Relaxed point defects in In2CaO4 (P4122)

Each is one defect in a periodic cell, named by the atoms that it adds and removes. Nearby atoms may have rearranged, and its site needn't be the most stable one. Unless it was free, the lattice is the bulk crystal's, which may come from another functional.

O in place of one Ca atom (Ca15In32O65, charge -1, atomic moments summing to 0.9 μB), loosely relaxed in r2SCAN:
112
Lattice="6.5229 6.5229 -9.1988 6.5229 -6.5229 -9.1988 -6.5229 6.5229 -9.1988" pbc="T T T"
O 6.435 4.966 -25.187
O 4.979 6.425 -23.115
O 5.002 3.338 -22.98
O 8.071 3.303 -23.013
In 6.54 4.849 -23.031
In 4.916 8.127 -21.885
O 6.647 4.977 -20.851
O 3.188 5.057 -20.765
Ca 8.172 3.231 -20.688
O 3.191 8.066 -20.723
Ca 1.794 3.225 -20.549
In 4.935 5.259 -19.77
O 5.1 3.338 -18.684
O 1.547 6.626 -18.536
In 6.524 1.481 -18.392
In 0.077 1.622 -18.364
Ca 9.788 1.621 -18.401
O 7.974 3.122 -18.368
Ca 3.244 8.208 -18.393
O 1.519 9.702 -18.387
O 5.053 -0.002 -18.252
O 11.496 0.069 -18.273
O 1.336 3.293 -18.337
O 3.777 3.491 -18.289
O 4.972 6.641 -18.267
In 8.069 4.884 -17.251
In 1.584 4.971 -17.231
O -0.116 1.509 -16.182
O 6.393 1.535 -16.244
O -0.073 8.039 -16.225
O 9.858 -1.578 -16.143
In 4.767 -0.02 -16.141
In 11.373 -0.02 -16.11
O 9.838 1.529 -16.075
Ca 4.746 3.176 -16.13
O 3.309 5.012 -16.079
In 4.863 6.513 -16.073
O 3.34 8.06 -16.078
O 6.436 -1.553 -15.966
O 6.372 4.924 -16.014
O -0.099 4.99 -15.967
O 3.36 1.487 -15.791
In 8.071 1.579 -14.981
In 1.598 8.093 -14.953
In 1.545 1.572 -14.923
O 5.005 -0.141 -13.91
O -1.526 6.42 -13.939
O 4.975 6.432 -13.903
O 4.973 -3.221 -13.757
O 8.065 -3.199 -13.794
Ca 3.268 -1.668 -13.788
In 6.526 -1.692 -13.78
Ca 9.762 -1.668 -13.842
O -1.56 3.336 -13.793
O 1.512 3.329 -13.801
O 4.973 3.324 -13.798
O 8.059 3.318 -13.85
In 6.509 4.848 -13.809
In -0.008 4.862 -13.799
Ca 3.261 4.853 -13.776
O 1.525 -0.116 -13.661
O 8.053 -0.081 -13.706
O 1.54 6.43 -13.675
In 4.907 1.563 -12.711
In -1.555 8.097 -12.668
O -3.339 8.035 -11.733
O 6.645 -1.566 -11.613
O 0.08 4.971 -11.618
O 6.604 4.979 -11.635
In 1.687 -0.018 -11.503
In 8.142 0.019 -11.531
O 3.183 1.534 -11.535
Ca 1.623 3.24 -11.491
Ca 8.14 3.259 -11.517
O -3.331 4.925 -11.489
O 3.198 4.937 -11.462
In 1.684 6.487 -11.504
O 3.197 8.039 -11.528
O 6.647 -4.976 -11.364
O 3.206 -1.575 -11.448
O 0.049 1.488 -11.374
O 6.571 1.533 -11.405
In -4.791 6.541 -11.439
O 0.094 8.027 -11.36
In -1.61 4.93 -10.351
In 4.983 -1.645 -10.344
In 4.964 4.927 -10.343
O 1.513 0.046 -9.323
O -5.07 6.529 -9.336
O 1.587 6.538 -9.323
O 4.94 -3.381 -9.228
Ca 3.263 1.606 -9.2
In 6.514 1.645 -9.216
In 0.007 1.658 -9.177
O -1.53 3.18 -9.217
O 1.553 3.153 -9.169
O 4.966 3.164 -9.229
O 4.994 0.054 -9.087
In -4.931 4.936 -8.067
In 1.569 4.891 -8.032
O 3.306 -1.564 -6.952
O -0.064 1.505 -6.999
Ca 4.878 -3.27 -6.924
In 4.857 -0.019 -6.908
O 3.331 1.528 -6.864
Ca -1.624 3.242 -6.881
Ca 4.888 3.239 -6.908
O -3.209 4.904 -6.916
In 1.603 1.571 -5.688
Ca 3.246 -1.644 -4.613
O 1.509 -0.129 -4.487
In -1.54 1.571 -3.41

O in place of one Ca atom (Ca15In32O65, charge -3, atomic moments summing to 0.9 μB), loosely relaxed in r2SCAN:
112
Lattice="6.5229 6.5229 -9.1988 6.5229 -6.5229 -9.1988 -6.5229 6.5229 -9.1988" pbc="T T T"
O 6.457 4.989 -25.178
O 4.987 6.458 -23.115
O 8.091 3.323 -23.026
O 4.996 3.378 -23.011
In 6.53 4.857 -22.995
In 4.898 8.116 -21.83
O 6.643 4.964 -20.84
Ca 8.24 3.241 -20.691
O 3.175 5.163 -20.735
O 3.159 8.123 -20.703
Ca 1.926 3.226 -20.532
O 4.33 2.741 -19.923
In 4.9 4.865 -19.624
In 6.418 1.695 -18.484
O 1.512 6.646 -18.502
Ca 9.82 1.556 -18.403
In 0.121 1.682 -18.351
O 8.219 3.087 -18.402
Ca 3.254 8.174 -18.38
O 1.512 9.71 -18.357
O 5.07 0.052 -18.289
O 11.556 0.054 -18.255
O 1.47 3.295 -18.32
O 4.954 6.609 -18.277
O 5.633 3.647 -18.141
In 7.921 4.79 -17.282
In 1.536 4.983 -17.212
O 6.39 1.551 -16.251
In 4.805 0.012 -16.175
O -0.123 1.552 -16.182
Ca 4.701 3.201 -16.161
O -0.087 8.04 -16.199
O 3.345 -1.6 -16.138
O 9.855 -1.558 -16.143
In 11.39 -0.007 -16.094
O 9.837 1.512 -16.058
O 3.276 5.013 -16.089
In 4.875 6.504 -16.081
O 3.338 8.067 -16.055
O 6.422 -1.528 -15.961
O -0.144 4.981 -15.95
O 3.322 1.476 -15.853
O 6.364 4.942 -15.899
In 8.05 1.589 -14.992
In 1.536 1.586 -14.916
In 1.592 8.091 -14.928
O 4.996 -0.113 -13.912
O 4.923 6.425 -13.884
O -1.523 6.451 -13.889
O 8.045 -3.117 -13.809
In 6.513 -1.662 -13.757
Ca 3.262 -1.632 -13.816
Ca 9.763 -1.618 -13.817
O -1.595 3.335 -13.765
O 1.488 3.334 -13.786
O 4.913 3.294 -13.77
O 8.044 3.294 -13.805
In 6.448 4.791 -13.771
In -0.048 4.874 -13.768
Ca 3.23 4.858 -13.782
O 4.961 -3.197 -13.743
O 1.523 -0.096 -13.654
O 8.034 -0.05 -13.691
O 1.535 6.415 -13.671
In 4.881 1.547 -12.664
In -1.575 8.206 -12.555
O -3.604 7.966 -12.352
O 6.645 -1.561 -11.582
O 0.069 4.951 -11.597
O 6.561 4.957 -11.594
O 3.233 -1.537 -11.477
In 1.64 -0.032 -11.475
In 8.133 0.042 -11.508
O 3.16 1.521 -11.491
Ca 1.611 3.231 -11.465
Ca 8.134 3.271 -11.483
O -3.348 4.961 -11.451
In -4.866 6.526 -11.467
In 1.683 6.482 -11.477
O 3.237 8.021 -11.528
O 6.657 -4.94 -11.358
O 0.051 1.515 -11.36
O 6.549 1.548 -11.371
O 3.184 4.922 -11.446
O 0.203 8.014 -11.425
In 4.971 -1.645 -10.325
In -1.607 4.936 -10.322
In 4.927 4.913 -10.308
O 1.495 0.014 -9.301
O -5.035 6.568 -9.35
O 1.55 6.563 -9.315
O 4.982 -3.383 -9.21
In 6.494 1.65 -9.178
O 4.93 3.145 -9.208
O -1.539 3.178 -9.199
O 4.976 0.05 -9.052
In -0.016 1.608 -9.148
Ca 3.215 1.575 -9.142
O 1.528 3.147 -9.146
In -4.914 4.966 -8.068
In 1.551 4.919 -8.038
Ca 4.8 -3.254 -6.91
O 3.229 -1.552 -6.933
In 4.81 -0.018 -6.857
O -0.037 1.507 -6.946
Ca -1.598 3.231 -6.863
Ca 4.883 3.254 -6.889
O 3.323 1.549 -6.814
In 1.661 1.563 -5.535
Ca 3.217 -1.614 -4.593
O 1.394 -0.214 -4.487
In -1.526 1.575 -3.424

O in place of one In atom (Ca16In31O65, charge +1, atomic moments summing to 1.7 μB), loosely relaxed in r2SCAN:
112
Lattice="6.5229 6.5229 -9.1988 6.5229 -6.5229 -9.1988 -6.5229 6.5229 -9.1988" pbc="T T T"
O 6.424 4.954 -25.173
O 4.96 6.422 -23.118
O 4.953 3.332 -22.971
O 8.063 3.288 -23.029
In 6.494 4.84 -22.988
O 6.569 4.928 -20.773
Ca 8.156 3.235 -20.71
Ca 1.632 3.274 -20.68
O 3.171 4.982 -20.665
In 1.658 6.536 -20.698
O 3.203 8.077 -20.746
Ca 1.648 9.788 -20.688
In 4.898 4.932 -19.527
O 1.533 0.088 -18.511
O 1.541 6.608 -18.512
Ca 9.759 1.636 -18.382
Ca 3.203 1.661 -18.352
In 6.494 1.661 -18.413
O 1.518 3.2 -18.363
O 4.935 3.174 -18.39
O 8.031 3.176 -18.367
In 0.01 8.186 -18.4
Ca 3.263 8.174 -18.41
O 1.551 9.728 -18.352
O 11.452 0.048 -18.323
O 4.991 6.616 -18.28
O 4.937 0.102 -18.248
In 1.588 4.936 -17.234
O -0.245 1.521 -16.349
O 6.379 1.535 -16.211
O -0.093 8.038 -16.22
O 9.854 -1.565 -16.125
O 3.364 -1.471 -16.141
In 4.988 -0.094 -16.106
In 11.371 -0.026 -16.107
O 9.818 1.544 -16.064
Ca 4.95 3.344 -16.093
O 3.356 5.006 -16.13
In 4.885 6.556 -16.109
O 3.332 8.07 -16.071
O 6.495 -1.597 -15.979
O 6.471 5.021 -15.973
O -0.072 5 -15.928
O 3.109 1.857 -15.762
O 1.97 1.921 -14.961
In 1.577 8.089 -14.968
In 8.091 1.579 -14.934
O 1.905 3.053 -14.171
O 4.994 -0.078 -13.961
O -1.609 6.504 -13.918
O 5.014 6.467 -13.924
O 4.983 -3.188 -13.776
O 8.07 -3.206 -13.805
Ca 3.259 -1.657 -13.805
In 6.534 -1.682 -13.783
Ca 9.77 -1.642 -13.798
O 8.067 3.334 -13.828
O -1.464 3.37 -13.751
O 5.007 3.356 -13.77
Ca 3.338 4.942 -13.81
In 6.553 4.887 -13.788
In -0.108 5.008 -13.784
O 8.037 -0.089 -13.679
O 1.535 6.379 -13.686
O 1.525 -0.263 -13.542
In -1.564 1.57 -12.679
In 4.934 1.589 -12.666
In -1.631 8.152 -12.617
O 6.599 -1.524 -11.619
O 0.101 4.941 -11.648
O 6.614 4.992 -11.619
O 3.189 -1.583 -11.456
In 1.643 -0.04 -11.46
O 3.195 1.52 -11.538
Ca 1.657 3.204 -11.542
O 3.171 4.933 -11.512
O -3.318 4.99 -11.482
In -4.858 6.527 -11.487
In 1.665 6.498 -11.483
O 3.177 8.035 -11.53
O 0.088 1.531 -11.389
O 6.603 1.544 -11.386
O 0.062 8.016 -11.382
O -3.341 8.081 -11.45
In 4.93 4.902 -10.372
In 4.942 -1.583 -10.348
In -1.59 4.936 -10.348
O 1.537 0.084 -9.312
O 1.494 6.589 -9.317
In 6.485 -4.88 -9.237
O 4.943 -3.334 -9.24
Ca 3.27 1.636 -9.22
In 0.004 1.666 -9.213
O -1.533 3.204 -9.221
O 1.554 3.188 -9.248
O 4.979 3.174 -9.234
O 4.996 0.079 -9.082
In 1.607 -1.591 -8.062
In 1.624 4.898 -8.078
In -4.954 4.961 -8.02
O -0.073 1.56 -7.035
Ca 4.88 -3.262 -6.887
O 3.337 -1.544 -6.925
In 4.837 0.011 -6.919
O 3.313 1.547 -6.897
Ca 4.875 3.248 -6.902
Ca -1.653 3.253 -6.898
In 1.586 1.588 -5.75
Ca 3.248 -1.655 -4.608
O 1.557 -0.072 -4.467
In -1.591 1.606 -3.438
O 0.083 1.538 -2.188

O in place of one In atom (Ca16In31O65, charge -1), loosely relaxed in r2SCAN:
112
Lattice="6.5229 6.5229 -9.1988 6.5229 -6.5229 -9.1988 -6.5229 6.5229 -9.1988" pbc="T T T"
In 4.933 6.482 -25.318
O 6.466 4.883 -25.131
O 4.952 6.353 -23.056
O 8.084 3.332 -22.981
Ca 3.259 4.825 -22.954
In 6.522 4.845 -22.967
O 4.987 3.293 -22.936
O 6.595 4.961 -20.772
O 3.214 8.043 -20.751
Ca 8.163 3.241 -20.669
In 1.682 6.523 -20.74
Ca 1.661 9.773 -20.724
O 3.107 4.898 -20.6
In 4.896 4.904 -19.543
O 1.531 6.668 -18.555
O 8.09 0.117 -18.509
Ca 3.084 1.63 -18.362
Ca 9.965 1.604 -18.448
In 6.522 1.652 -18.396
O 8.119 3.147 -18.358
O 4.925 3.153 -18.428
O 1.148 3.514 -18.403
In 0.005 8.237 -18.398
Ca 3.282 8.188 -18.431
O 1.563 9.698 -18.386
O 4.933 0.133 -18.291
O 4.983 6.602 -18.297
O 11.324 -0.101 -18.212
O -0.032 2.765 -18.061
In 1.58 11.451 -17.238
In 1.551 5.221 -17.105
O 6.438 1.53 -16.22
O 3.336 4.965 -16.156
O -0.062 8.021 -16.21
O 3.339 -1.558 -16.092
In 4.838 0.006 -16.122
O 9.908 1.55 -16.103
Ca -1.484 3.165 -16.082
Ca 4.888 3.249 -16.116
In 4.882 6.514 -16.127
O 3.306 8.033 -16.09
O 9.851 -1.583 -16.048
O 6.438 -1.524 -16.04
O 3.318 1.568 -16.05
O 6.456 4.972 -16.01
O -0.094 5.013 -15.907
O -0.125 1.433 -15.831
In 8.16 1.582 -15.011
In 1.583 8.136 -14.91
In 1.616 1.558 -14.846
O 4.968 6.41 -13.98
O 8.046 -3.193 -13.864
In 6.539 -1.638 -13.884
O 4.981 -0.074 -13.932
O 8.056 3.307 -13.854
O -1.554 6.444 -13.882
O 4.982 -3.175 -13.815
Ca 3.275 -1.659 -13.785
O 4.966 3.335 -13.804
O 1.551 3.355 -13.777
Ca 3.258 4.873 -13.798
In 6.522 4.853 -13.816
O 8.082 -0.08 -13.721
O -1.547 3.349 -13.743
In -0.019 4.872 -13.728
O 1.534 6.439 -13.674
O 1.566 -0.136 -13.6
In -1.558 1.562 -12.701
In 4.945 1.61 -12.677
In 4.928 8.092 -12.71
In -1.644 8.095 -12.579
O 6.618 -1.492 -11.715
Ca 7.991 -3.357 -11.558
O 6.573 4.895 -11.647
O 0.077 4.993 -11.566
O 3.185 8.072 -11.561
In 1.648 -0.018 -11.463
O 3.214 1.512 -11.51
Ca 1.652 3.259 -11.477
O -3.347 4.972 -11.522
O 3.181 4.962 -11.496
In 1.67 6.52 -11.479
O -3.4 8.087 -11.494
O 3.199 -1.565 -11.425
O 0.089 1.529 -11.379
O 6.597 1.512 -11.388
O 0.076 8.051 -11.371
In 4.997 -1.347 -10.48
In 4.934 4.921 -10.343
In -1.648 4.971 -10.346
O 5.187 -3.138 -9.316
O 1.541 0.074 -9.296
O -4.83 6.463 -9.336
In 0.001 1.669 -9.204
Ca 3.254 1.65 -9.173
O -1.543 3.202 -9.24
O 1.553 3.19 -9.158
O 4.964 3.161 -9.207
O 5.011 0.124 -9.05
In 1.65 4.962 -8.054
In 1.63 -1.625 -8.049
O 3.398 -1.607 -6.962
O -0.09 1.536 -7.03
In 4.848 -0.007 -6.864
O 3.315 1.511 -6.853
Ca 4.868 3.237 -6.869
Ca -1.654 3.262 -6.92
In 1.561 1.554 -5.726
Ca 3.253 -1.667 -4.624
O 1.54 -0.128 -4.494
O 0.064 1.475 -2.385
In 1.553 -0.018 -2.235

O in place of one In atom (Ca16In31O65, charge -3), loosely relaxed in r2SCAN:
112
Lattice="6.5229 6.5229 -9.1988 6.5229 -6.5229 -9.1988 -6.5229 6.5229 -9.1988" pbc="T T T"
In 4.97 6.51 -25.328
O 6.487 4.894 -25.128
O 4.971 6.357 -23.095
O 4.994 3.284 -22.953
O 8.087 3.305 -22.988
Ca 3.249 4.8 -22.967
In 6.521 4.82 -22.957
In 4.951 8.075 -21.916
O 6.589 4.944 -20.771
Ca 8.219 3.248 -20.652
O 3.165 4.977 -20.706
In 1.68 6.525 -20.733
O 3.218 8.061 -20.748
Ca 1.661 9.773 -20.706
In 4.854 4.851 -19.534
O 1.52 6.643 -18.545
Ca 9.937 1.511 -18.445
Ca 3.145 1.584 -18.351
In 6.554 1.623 -18.392
O 5.031 3.117 -18.435
O 8.118 3.113 -18.355
O 2.02 3.426 -18.374
Ca 3.269 8.137 -18.41
In 0.009 8.196 -18.394
O 1.566 9.666 -18.378
O 5.018 0.063 -18.275
O 4.986 6.569 -18.293
In 1.556 4.967 -17.239
In 1.595 11.427 -17.243
Ca -1.452 3.227 -16.269
O 6.454 1.521 -16.21
Ca 4.846 3.257 -16.151
O -0.069 8.067 -16.197
O 3.367 -1.584 -16.116
O 9.862 -1.575 -16.074
In 4.879 -0.019 -16.109
O 9.924 1.536 -16.095
O 3.343 5.019 -16.085
In -1.654 6.531 -16.056
In 4.879 6.496 -16.112
O 3.339 8.064 -16.073
O 6.464 -1.557 -16.007
O -0.087 1.485 -15.993
O 3.371 1.51 -16.005
O 6.475 4.948 -16.021
O -0.046 5.069 -15.899
In 8.178 1.568 -15.008
In 1.598 1.569 -14.92
In 1.596 8.092 -14.928
O 5 6.4 -13.962
O 4.995 -0.099 -13.929
O -1.537 6.436 -13.874
O 4.966 -3.186 -13.81
O 8.043 -3.214 -13.798
Ca 3.259 -1.655 -13.822
In 6.545 -1.673 -13.836
O -1.512 3.311 -13.803
O 1.572 3.33 -13.783
O 4.977 3.32 -13.815
O 8.075 3.285 -13.841
Ca -3.235 4.816 -13.823
In -0.002 4.847 -13.769
In 6.544 4.828 -13.835
Ca 3.269 4.87 -13.799
O 8.086 -0.088 -13.722
O 1.544 6.425 -13.662
O 1.533 -0.118 -13.643
In 4.942 1.59 -12.688
In 4.938 8.086 -12.699
In -1.629 8.091 -12.582
O 6.597 -1.452 -11.71
O 6.588 4.888 -11.665
O 0.072 4.965 -11.591
O 3.185 8.03 -11.574
O 3.182 -1.502 -11.53
In 1.639 -0.015 -11.493
O 3.21 1.527 -11.517
Ca 1.645 3.245 -11.49
O -3.319 4.94 -11.532
O 3.18 4.939 -11.483
In 1.661 6.5 -11.496
O -3.383 8.071 -11.518
O 0.078 1.52 -11.385
O 6.595 1.53 -11.398
O 0.102 8.044 -11.381
Ca 7.945 -3.311 -11.285
In 4.953 -1.36 -10.452
In 4.954 4.9 -10.362
In -1.638 4.928 -10.342
O -4.77 6.386 -9.375
O 1.554 0.051 -9.311
O 1.559 6.578 -9.322
O 4.366 -2.98 -9.235
O 5.929 -2.919 -9.23
In -0.001 1.62 -9.202
Ca 3.247 1.648 -9.171
O -1.54 3.159 -9.234
O 1.532 3.169 -9.168
O 4.973 3.151 -9.216
O 4.978 0.162 -9.043
O 4.867 6.39 -9.024
In 1.67 -1.659 -8.058
In 1.644 4.923 -8.046
O -0.065 1.51 -7.018
O 3.369 -1.533 -6.891
Ca -1.626 3.242 -6.912
Ca 4.882 3.257 -6.887
O 3.322 1.546 -6.841
In 1.583 1.549 -5.68
O 1.567 -0.162 -4.497
O 0.081 1.453 -2.397
In 1.584 -0.01 -2.256

O in place of one In atom (Ca16In31O65, charge -5), loosely relaxed in r2SCAN:
112
Lattice="6.5229 6.5229 -9.1988 6.5229 -6.5229 -9.1988 -6.5229 6.5229 -9.1988" pbc="T T T"
In 4.98 6.572 -25.353
O 6.482 4.94 -25.126
O 4.961 6.381 -23.143
O 4.954 3.283 -22.977
O 8.041 3.277 -22.967
In 6.474 4.814 -22.922
In 4.938 8.053 -21.905
O 3.158 5.109 -20.874
O 3.195 8.125 -20.761
O 6.493 4.914 -20.744
Ca 1.63 9.812 -20.689
Ca 8.159 3.247 -20.596
In 4.61 4.71 -19.437
O 2.75 3.802 -18.589
O 1.533 6.694 -18.586
In 6.524 1.462 -18.399
Ca 3.167 1.62 -18.371
Ca 9.881 1.615 -18.423
O 5.112 2.962 -18.433
O 7.936 2.961 -18.359
O 0 3.868 -18.396
Ca 3.266 8.127 -18.418
O 1.558 9.691 -18.37
O 11.374 -0.059 -18.252
O 4.95 -0.023 -18.266
O 4.947 6.525 -18.299
In 1.538 4.906 -17.37
In 1.585 11.455 -17.25
Ca -1.382 3.338 -16.444
O 6.433 1.439 -16.187
Ca 4.896 3.245 -16.197
O -0.056 8.116 -16.187
O 3.341 -1.614 -16.108
O 9.875 -1.548 -16.129
In 4.835 -0.042 -16.092
O 9.938 1.589 -16.085
O 6.558 4.915 -16.054
O 3.329 4.991 -16.066
In 4.89 6.44 -16.13
O 3.342 8.039 -16.074
O 6.442 -1.592 -16.012
O -0.059 1.544 -16.044
O 3.341 1.515 -16.026
In -1.631 6.573 -16.02
O 0.008 5.134 -15.863
In 8.174 1.588 -15.028
In 1.584 1.549 -14.897
In 1.605 8.067 -14.923
O 5.014 6.38 -13.963
O 4.939 -0.122 -13.942
In 6.576 4.817 -13.875
O 4.944 -3.223 -13.837
O 8.016 -3.218 -13.825
Ca 3.237 -1.705 -13.787
In 6.508 -1.689 -13.825
Ca 9.731 -1.709 -13.844
O 8.041 -0.073 -13.767
O -1.487 3.304 -13.776
O 1.583 3.301 -13.761
O 5.01 3.278 -13.828
O 8.096 3.283 -13.823
Ca -3.203 4.812 -13.76
In 0.019 4.835 -13.775
Ca 3.291 4.819 -13.812
O -1.514 6.451 -13.832
O 1.588 6.401 -13.656
O 1.513 -0.143 -13.637
In 4.921 1.544 -12.675
In 4.943 8.07 -12.7
In -1.647 8.111 -12.571
O 6.52 -1.391 -11.736
O 6.569 4.941 -11.672
In 8.159 0.049 -11.578
O 0.084 4.933 -11.587
O 3.188 8.037 -11.57
O 3.199 -1.529 -11.535
In 1.636 -0.082 -11.47
O 3.184 1.517 -11.525
Ca 1.637 3.211 -11.477
O 3.185 4.91 -11.491
O -3.347 4.973 -11.475
In 1.691 6.482 -11.507
O -3.41 8.113 -11.512
O 0.078 1.485 -11.384
O 6.583 1.592 -11.412
O 0.094 7.964 -11.411
Ca 7.912 -3.187 -11.162
In -1.626 4.863 -10.36
In 4.941 4.933 -10.35
In 4.99 -1.617 -10.229
O 1.579 0.002 -9.302
O -4.839 6.462 -9.349
O 1.575 6.5 -9.332
In 0.001 1.524 -9.2
Ca 3.26 1.603 -9.181
In 6.524 1.664 -9.2
O -1.518 3.112 -9.242
O 1.521 3.112 -9.158
O 4.968 3.168 -9.231
O 3.773 -2.725 -9.019
O 4.993 0.17 -9.014
In 1.918 -1.813 -8.161
In 1.628 4.862 -8.04
O -0.075 1.484 -7.017
Ca -1.633 3.21 -6.923
Ca 4.898 3.289 -6.912
O 3.331 1.603 -6.838
O 3.374 -1.416 -6.729
In 1.588 1.528 -5.694
O 1.568 -0.143 -4.457
O 0.067 1.544 -2.36
In 1.55 0.048 -2.247

O in place of one In atom (Ca16In31O65, charge +2, atomic moments summing to 0.8 μB), loosely relaxed in r2SCAN:
112
Lattice="6.5229 6.5229 -9.1988 6.5229 -6.5229 -9.1988 -6.5229 6.5229 -9.1988" pbc="T T T"
O 6.418 4.975 -25.168
O 4.977 6.42 -23.126
O 4.943 3.322 -22.974
O 8.07 3.328 -23.038
In 6.468 4.809 -22.997
O 6.6 4.96 -20.811
Ca 8.173 3.245 -20.71
Ca 1.644 3.278 -20.689
O 3.185 4.984 -20.666
In 1.662 6.537 -20.697
O 3.206 8.078 -20.748
Ca 1.646 9.787 -20.684
In 4.916 4.939 -19.537
O 1.524 0.104 -18.51
O 1.538 6.608 -18.513
Ca 3.225 1.657 -18.382
In 6.508 1.673 -18.414
Ca 9.767 1.653 -18.382
O 1.524 3.189 -18.356
O 4.949 3.182 -18.402
O 8.046 3.188 -18.369
In 0.012 8.189 -18.398
Ca 3.262 8.173 -18.411
O 4.954 0.103 -18.254
O 11.485 0.08 -18.284
O 4.993 6.612 -18.283
O 1.552 9.732 -18.346
In 1.582 4.939 -17.235
In 8.112 4.932 -17.241
O -0.23 1.52 -16.337
O 6.391 1.53 -16.214
O -0.092 8.043 -16.214
O 9.843 -1.581 -16.12
O 3.368 -1.467 -16.14
In 5.019 -0.117 -16.122
In 11.331 -0.057 -16.098
O 9.852 1.546 -16.055
Ca 4.931 3.325 -16.091
O 3.343 4.989 -16.125
In 4.874 6.538 -16.11
O 3.329 8.064 -16.068
O 6.507 -1.617 -15.981
O 6.451 5 -15.97
O -0.075 5.001 -15.92
O 3.027 1.824 -15.757
O 1.912 1.885 -14.962
In 1.579 8.099 -14.965
In 8.098 1.58 -14.932
O 1.856 2.994 -14.178
O 5.001 -0.078 -13.973
O 4.997 6.447 -13.928
O -1.623 6.51 -13.916
O 4.995 -3.198 -13.781
O 8.075 -3.211 -13.805
Ca 3.307 -1.677 -13.806
In 6.544 -1.689 -13.783
Ca 9.761 -1.651 -13.79
O 4.989 3.344 -13.773
O 8.063 3.329 -13.828
O -1.459 3.369 -13.758
Ca 3.322 4.928 -13.809
In 6.537 4.874 -13.787
In -0.123 5.03 -13.773
O 8.043 -0.09 -13.682
O 1.53 6.391 -13.683
O 1.532 -0.239 -13.57
In -1.562 1.575 -12.673
In 4.937 1.582 -12.664
In 4.929 8.109 -12.659
In -1.629 8.147 -12.608
O 6.602 -1.527 -11.62
O 0.1 4.957 -11.643
O 6.609 4.995 -11.615
O 3.191 -1.56 -11.474
O 3.183 1.529 -11.548
Ca 1.649 3.228 -11.511
O 3.18 4.947 -11.496
O -3.32 4.988 -11.478
In -4.857 6.522 -11.496
In 1.673 6.509 -11.482
O 3.188 8.046 -11.526
O -3.343 8.079 -11.46
In 1.661 -0.027 -11.418
O 0.101 1.524 -11.39
O 6.603 1.54 -11.383
O 0.075 8.033 -11.385
In 4.937 4.918 -10.36
In 4.943 -1.579 -10.349
In -1.594 4.933 -10.347
In 6.497 -4.86 -9.287
O 1.539 0.089 -9.288
O 1.511 6.6 -9.314
O 4.966 -3.332 -9.225
Ca 3.276 1.646 -9.213
In -0.002 1.664 -9.203
O -1.534 3.202 -9.222
O 1.552 3.181 -9.238
O 4.982 3.187 -9.23
O 4.994 0.082 -9.08
In 1.622 4.897 -8.089
In -4.95 4.967 -8.024
O -0.081 1.542 -7.028
Ca 4.854 -3.221 -6.893
O 3.328 -1.534 -6.918
In 4.832 0.02 -6.918
O 3.31 1.551 -6.897
Ca -1.651 3.238 -6.9
Ca 4.871 3.238 -6.906
In 1.584 1.583 -5.749
Ca 3.237 -1.654 -4.601
O 1.543 -0.082 -4.471
O 0.088 1.54 -2.216

O in place of one In atom (Ca16In31O65, charge -2, atomic moments summing to 0.9 μB), loosely relaxed in r2SCAN:
112
Lattice="6.5229 6.5229 -9.1988 6.5229 -6.5229 -9.1988 -6.5229 6.5229 -9.1988" pbc="T T T"
In 4.963 6.497 -25.337
O 6.473 4.884 -25.139
O 4.969 6.367 -23.098
O 8.076 3.308 -23.001
Ca 3.257 4.816 -22.962
In 6.515 4.826 -22.974
O 4.985 3.282 -22.949
In 4.95 8.08 -21.912
O 6.582 4.95 -20.785
O 3.214 8.055 -20.751
Ca 8.173 3.232 -20.678
O 3.155 4.955 -20.669
In 1.681 6.522 -20.729
Ca 1.659 9.772 -20.712
In 4.882 4.876 -19.537
O 1.526 6.638 -18.543
Ca 9.902 1.522 -18.43
In 6.531 1.633 -18.397
O 4.981 3.132 -18.431
O 8.121 3.129 -18.366
Ca 3.274 8.149 -18.416
In 0.008 8.2 -18.394
O 1.564 9.664 -18.384
O 4.995 0.072 -18.272
Ca 3.122 1.563 -18.336
O 1.821 3.372 -18.323
O 4.99 6.579 -18.288
In 1.598 5.03 -17.196
In 1.59 11.417 -17.241
O 6.458 1.518 -16.215
Ca -1.447 3.189 -16.195
O -0.076 8.052 -16.206
O 3.357 -1.58 -16.109
O 9.855 -1.576 -16.065
In 4.876 -0.022 -16.104
O 9.922 1.548 -16.097
Ca 4.872 3.247 -16.132
O 3.368 5 -16.1
In -1.649 6.515 -16.065
In 4.89 6.509 -16.107
O 3.329 8.05 -16.079
O 6.459 -1.557 -16.005
O -0.08 1.466 -16.009
O 3.373 1.518 -16.004
O 6.475 4.958 -16.011
O -0.034 5.059 -15.895
In 8.176 1.565 -15.001
In 1.6 1.566 -14.918
In 1.587 8.095 -14.932
O 4.997 6.413 -13.955
O 4.994 -0.105 -13.914
O -1.547 6.427 -13.887
O 4.966 -3.185 -13.8
O 8.056 -3.211 -13.8
Ca 3.251 -1.662 -13.819
In 6.546 -1.68 -13.841
O -1.517 3.314 -13.806
O 1.569 3.331 -13.789
O 4.976 3.331 -13.807
O 8.068 3.289 -13.847
In 6.539 4.84 -13.823
In -0.002 4.852 -13.756
Ca 3.268 4.876 -13.798
O 8.08 -0.091 -13.712
O 1.54 6.43 -13.662
O 1.533 -0.121 -13.644
In 4.941 1.602 -12.695
In 4.938 8.093 -12.674
In -1.639 8.081 -12.592
O 6.605 -1.489 -11.693
O 6.584 4.894 -11.659
O 0.074 4.964 -11.587
O 3.177 8.046 -11.557
O 3.147 -1.535 -11.504
In 1.621 -0.013 -11.496
O 3.215 1.502 -11.515
Ca 1.652 3.243 -11.492
O -3.324 4.944 -11.545
O 3.18 4.942 -11.488
In 1.661 6.499 -11.49
O -3.379 8.064 -11.501
Ca 8.008 -3.322 -11.356
O 0.073 1.529 -11.385
O 6.587 1.507 -11.393
O 0.082 8.035 -11.378
In 4.929 -1.284 -10.536
In 4.949 4.902 -10.356
In -1.643 4.939 -10.349
O 4.778 -3.144 -9.442
O -4.796 6.387 -9.368
O 1.541 0.06 -9.317
O 1.547 6.592 -9.317
In -0.004 1.643 -9.202
Ca 3.243 1.647 -9.171
O 4.969 3.147 -9.217
O -1.545 3.174 -9.233
O 1.539 3.176 -9.169
O 4.977 0.136 -9.057
O 6.109 -2.76 -9.046
O 4.819 6.402 -9.029
In 1.643 -1.638 -8.062
In 1.641 4.93 -8.047
O 3.408 -1.597 -6.971
O -0.066 1.523 -7.019
Ca -1.639 3.244 -6.91
Ca 4.868 3.244 -6.884
O 3.32 1.514 -6.847
In 1.579 1.556 -5.689
Ca 3.276 -1.704 -4.645
O 1.565 -0.152 -4.499
O 0.085 1.482 -2.366
In 1.577 -0.013 -2.252
